Relaxed structures from a DFT study of gaseous CH3Br; name: bromomethane

They can include metastable forms and fragments. An ion may have rearranged or come apart. Learned potentials proposed many of the starting structures.

The cation of CH3Br (1 Br, 1 C and 3 H atoms, charge +1, doublet), relaxed in ωB97X-D3(BJ):
5
pbc="F F F"
C 0.191 0.037 0.065
H 0.908 -0.581 -0.471
H 0.395 1.106 0.078
H 0.029 -0.344 1.086
Br -1.523 -0.218 -0.758

The anion of CH3Br (1 Br, 1 C and 3 H atoms, charge -1, doublet), relaxed in ωB97X-D3(BJ):
5
pbc="F F F"
C -0.018 -0.354 0.689
H 0.246 -1.401 0.777
H -0.317 0.184 1.581
H 0.016 0.147 -0.275
Br 0.073 1.425 -2.772
